Relaxed surfaces of ZrTi3As2 (I4mm)

Miller indices refer to the conventional cell with roughly a = 3.7 Å, c = 14.6 Å. A slab's termination, or an adsorbate's site, needn't be the most stable one. Unless it was free, the lattice is the bulk crystal's, which may come from another functional.

A (001) slab (4 As, 6 Ti and 2 Zr atoms), relaxed in RPBE with the first 6 atoms held:
12
Lattice="3.7701 0 0 0 3.7701 0 0 0 27.5945" pbc="T T F"
Zr 0 0 6.469
As 1.885 1.885 6.956
Ti 1.885 0 8.93
Ti 0 1.885 8.93
As 1.885 1.885 10.854
Ti 0 0 11.499
Zr 1.885 1.885 13.603
As 0 0 14.298
Ti 1.885 0 16.282
Ti 0 1.885 16.282
As 0 0 18.287
Ti 1.885 1.885 18.457

A (001) slab with H added as an adsorbate (16 As, 1 H, 24 Ti and 8 Zr atoms), relaxed in RPBE with the first 24 atoms held:
49
Lattice="7.5402 0 0 0 7.5402 0 0 0 27.5945" pbc="T T F"
Ti 1.885 1.885 6.637
Ti 5.655 1.885 6.637
Ti 1.885 5.655 6.637
Ti 5.655 5.655 6.637
As 0 0 6.807
As 3.77 0 6.807
As 0 3.77 6.807
As 3.77 3.77 6.807
Ti 1.885 0 8.813
Ti 5.655 0 8.813
Ti 0 1.885 8.813
Ti 3.77 1.885 8.813
Ti 1.885 3.77 8.813
Ti 5.655 3.77 8.813
Ti 0 5.655 8.813
Ti 3.77 5.655 8.813
As 0 0 10.793
As 3.77 0 10.793
As 0 3.77 10.793
As 3.77 3.77 10.793
Zr 1.885 1.885 11.499
Zr 5.655 1.885 11.499
Zr 1.885 5.655 11.499
Zr 5.655 5.655 11.499
Ti 0 0.013 13.609
Ti 0 3.758 13.609
Ti 3.77 3.78 13.606
Ti 3.77 7.53 13.606
As 1.895 1.885 14.241
As 5.645 1.885 14.241
As 1.869 5.655 14.232
As 5.671 5.655 14.232
Ti 3.77 5.655 16.092
Ti 1.869 0.025 16.16
Ti 5.671 0.025 16.16
Ti 0 1.885 16.177
Ti 3.77 1.885 16.221
Ti 1.869 3.745 16.16
Ti 5.671 3.745 16.16
Ti 0 5.655 16.172
As 1.947 5.655 18.029
As 5.593 5.655 18.029
As 1.806 1.885 18.219
As 5.734 1.885 18.219
Zr 3.77 0.024 18.627
Zr 3.77 3.746 18.627
Zr 0 3.939 18.841
Zr 0 7.371 18.841
H 0 5.655 20.049

A (001) slab with H added as an adsorbate (16 As, 1 H, 24 Ti and 8 Zr atoms), relaxed in RPBE with the first 24 atoms held:
49
Lattice="7.5402 0 0 0 7.5402 0 0 0 27.5945" pbc="T T F"
Ti 1.885 1.885 6.637
Ti 5.655 1.885 6.637
Ti 1.885 5.655 6.637
Ti 5.655 5.655 6.637
As 0 0 6.807
As 3.77 0 6.807
As 0 3.77 6.807
As 3.77 3.77 6.807
Ti 1.885 0 8.813
Ti 5.655 0 8.813
Ti 0 1.885 8.813
Ti 3.77 1.885 8.813
Ti 1.885 3.77 8.813
Ti 5.655 3.77 8.813
Ti 0 5.655 8.813
Ti 3.77 5.655 8.813
As 0 0 10.793
As 3.77 0 10.793
As 0 3.77 10.793
As 3.77 3.77 10.793
Zr 1.885 1.885 11.499
Zr 5.655 1.885 11.499
Zr 1.885 5.655 11.499
Zr 5.655 5.655 11.499
Ti 0.002 0.002 13.615
Ti 3.773 3.773 13.613
Ti 7.538 3.768 13.6
Ti 3.768 7.538 13.6
As 1.889 1.889 14.239
As 5.652 1.884 14.237
As 1.884 5.652 14.237
As 5.657 5.657 14.237
Ti 1.879 0.005 16.159
Ti 5.667 0.005 16.161
Ti 0.005 1.879 16.159
Ti 3.771 1.875 16.176
Ti 1.875 3.771 16.176
Ti 5.673 3.768 16.16
Ti 0.005 5.667 16.161
Ti 3.768 5.673 16.16
As 5.684 1.87 18.139
As 1.87 5.684 18.139
As 5.672 5.672 18.112
As 1.874 1.874 18.161
Zr 3.78 3.78 18.606
Zr 7.537 3.781 18.664
Zr 3.781 7.537 18.664
Zr 0.003 0.003 18.942
H 6.995 6.995 20.708
